Relaxed surfaces of Zn2GaO2N (Cmc21)

Miller indices refer to the conventional cell with roughly a = 3.2 Å, b = 16.7 Å, c = 5.2 Å. A slab's termination, or an adsorbate's site, needn't be the most stable one. Unless it was free, the lattice is the bulk crystal's, which may come from another functional.

A (010) slab (4 Ga, 4 N, 8 O and 8 Zn atoms), relaxed in r2SCAN:
24
Lattice="3.204 0 0 0 5.2087 0 0 0 28.8913" pbc="T T F"
O 0 3.184 6.975
Zn 0 4.996 7.296
Zn 1.602 2.639 7.907
O 1.602 0.614 8
N 1.602 3.322 9.846
Ga 1.602 0.026 9.889
Ga 0 2.648 10.65
N 0 0.726 10.664
Zn 0 0.037 12.53
O 0 3.219 12.509
O 1.602 0.609 13.548
Zn 1.602 2.589 13.495
O 1.602 3.213 15.344
Zn 1.602 5.194 15.397
O 0 0.615 16.382
Zn 0 2.641 16.361
Ga 0 0.044 18.242
N 0 3.33 18.228
N 1.602 0.717 19.046
Ga 1.602 2.63 19.003
O 1.602 3.219 20.891
Zn 1.602 0.034 20.984
Zn 0 2.391 21.595
O 0 0.579 21.916

A (130) slab (8 Ga, 8 N, 16 O and 16 Zn atoms), relaxed in r2SCAN:
48
Lattice="5.2087 0 0 0 9.6608 0 0 0 23.2735" pbc="T T F"
O 0.578 0.029 7.036
N 0.698 6.377 6.96
O 0.624 3.274 7.078
Zn 2.485 3.284 7.323
Ga 2.457 6.386 7.311
Zn 2.399 9.653 7.317
Zn 0.03 7.995 7.729
Zn 5.184 1.638 7.833
O 3.211 1.601 7.92
Ga 0.058 4.869 7.88
O 3.227 8.001 7.881
N 3.35 4.884 7.985
N 0.729 4.777 9.744
O 0.62 1.678 9.806
Ga 2.641 4.795 9.825
O 0.61 8.082 9.771
Zn 2.566 8.051 9.847
Zn 2.633 1.677 9.875
Zn 0.058 6.403 10.633
Zn 5.204 0.02 10.666
Ga 0.055 3.274 10.709
O 3.23 6.4 10.692
O 3.221 9.653 10.706
N 3.343 3.289 10.758
N 0.738 3.183 12.515
O 0.625 0.073 12.582
Zn 2.662 0.07 12.641
Ga 2.659 3.199 12.564
O 0.617 6.48 12.567
Zn 2.6 6.453 12.607
Ga 0.037 1.678 13.448
Zn 0.029 4.796 13.399
Zn 5.171 8.083 13.426
N 3.333 1.695 13.529
O 3.225 4.795 13.468
O 3.214 8.052 13.503
N 0.746 1.589 15.289
Ga 2.662 1.604 15.393
Zn 2.58 4.835 15.441
O 0.606 4.872 15.353
O 0.623 8.133 15.392
Zn 2.634 8.139 15.545
Ga 5.061 0.087 15.963
Zn 5.089 3.189 15.95
Zn 5.003 6.481 15.956
O 3.228 3.199 16.196
O 3.182 6.444 16.238
N 3.302 0.096 16.314

A (110) slab (8 Ga, 8 N, 16 O and 16 Zn atoms), relaxed in r2SCAN:
48
Lattice="5.2087 0 0 0 8.5322 0 0 0 25.8032" pbc="T T F"
O 0.628 2.541 6.949
Zn 2.507 2.7 7.136
N 3.317 4.399 7.303
Ga 5.085 4.097 7.554
O 0.605 7.946 8.058
Zn 5.184 1.19 8.21
O 3.205 1.235 8.267
Zn 2.445 8.025 8.292
Ga 2.649 4.88 9.014
N 0.733 4.837 9.063
Zn 0.028 6.664 9.367
O 3.218 6.674 9.426
O 0.607 1.922 10.062
Zn 2.637 1.949 10.096
Ga 0.039 3.716 10.49
N 3.326 3.767 10.468
O 0.601 7.335 11.188
Zn 2.575 7.309 11.221
O 3.207 0.61 11.446
Zn 5.195 0.635 11.432
N 0.726 4.213 12.204
Ga 2.645 4.236 12.197
Zn 0.038 6.037 12.57
O 3.217 6.041 12.585
O 0.612 1.289 13.218
Zn 2.643 1.292 13.234
Ga 0.041 3.093 13.607
N 3.331 3.116 13.599
O 0.603 6.719 14.358
Zn 2.59 6.694 14.371
Zn 5.179 0.02 14.582
O 3.205 8.526 14.615
N 0.722 3.562 15.335
Ga 2.644 3.613 15.313
Zn 0.032 5.38 15.708
O 3.211 5.407 15.741
O 0.614 0.655 16.377
Zn 2.632 0.665 16.436
N 3.337 2.492 16.74
Ga 0.045 2.45 16.789
O 0.601 6.094 17.536
Zn 5.05 7.837 17.511
Zn 2.58 6.139 17.593
O 3.209 7.916 17.745
Ga 2.481 3.232 18.249
N 0.713 2.93 18.5
Zn 5.112 4.629 18.668
O 3.232 4.788 18.854

A (190) slab (14 Ga, 14 N, 28 O and 28 Zn atoms), relaxed in r2SCAN:
84
Lattice="5.2087 0 0 0 16.6767 0 0 0 23.7223" pbc="T T F"
N 0.717 12.046 6.944
O 0.613 0.994 7.038
O 3.198 4.564 6.976
O 3.211 15.73 6.979
O 0.645 6.494 7.115
N 3.364 10.2 7.115
Zn 2.449 0.75 7.238
Zn 5.025 4.805 7.225
Ga 2.489 11.806 7.227
Zn 5.037 15.978 7.231
Zn 2.528 6.308 7.297
Ga 5.175 10.395 7.297
Zn 0.029 13 8.498
O 3.216 1.845 8.632
Zn 5.189 1.904 8.615
Ga 0.046 7.435 8.646
N 0.735 9.22 8.582
Ga 2.651 9.195 8.558
O 3.219 12.949 8.561
Zn 2.575 14.819 8.566
O 0.601 14.875 8.643
Zn 2.64 3.732 8.663
O 0.613 3.768 8.694
N 3.334 7.418 8.691
N 0.72 6.477 10.2
Ga 2.641 6.468 10.233
O 3.216 10.147 10.193
Zn 0.039 10.173 10.208
Zn 2.58 12.034 10.245
O 0.601 12.084 10.242
O 3.202 15.733 10.214
O 0.609 0.982 10.301
Zn 2.641 0.96 10.323
Ga 0.037 4.682 10.312
N 3.324 4.672 10.308
Zn 5.18 15.777 10.272
N 0.724 3.692 11.801
Ga 2.644 3.696 11.818
Zn 0.044 7.405 11.812
O 3.22 7.401 11.812
O 3.213 12.964 11.83
Ga 0.039 1.9 11.904
N 3.328 1.904 11.921
O 0.609 9.309 11.892
Zn 2.593 9.29 11.867
Zn 5.197 12.983 11.855
O 0.616 14.872 11.911
Zn 2.648 14.868 11.911
N 0.719 0.924 13.414
Ga 2.642 0.914 13.411
Zn 0.036 4.636 13.399
O 3.214 4.614 13.421
O 0.597 6.541 13.508
Zn 2.576 6.496 13.45
O 3.205 10.19 13.481
Zn 5.185 10.239 13.477
O 0.612 12.127 13.53
Zn 2.644 12.1 13.514
Ga 0.037 15.805 13.49
N 3.324 15.796 13.522
O 3.218 1.829 15.028
N 0.73 14.855 15.031
Zn 0.036 1.865 15.059
Zn 2.585 3.693 15.107
O 0.611 3.752 15.09
O 3.205 7.398 15.08
N 3.339 13.053 15.14
Ga 2.65 14.839 15.076
Zn 5.179 7.454 15.157
O 0.615 9.324 15.161
Zn 2.633 9.273 15.224
Ga 0.047 13.078 15.164
Ga 2.57 11.878 16.425
Zn 5.132 15.966 16.425
Zn 2.421 0.791 16.497
Zn 5.053 4.847 16.484
Zn 2.432 6.295 16.491
Ga 5.093 10.467 16.495
N 0.759 12.073 16.607
O 3.25 15.78 16.607
O 0.593 1.032 16.746
O 3.218 4.603 16.685
O 0.607 6.543 16.743
N 3.322 10.227 16.779
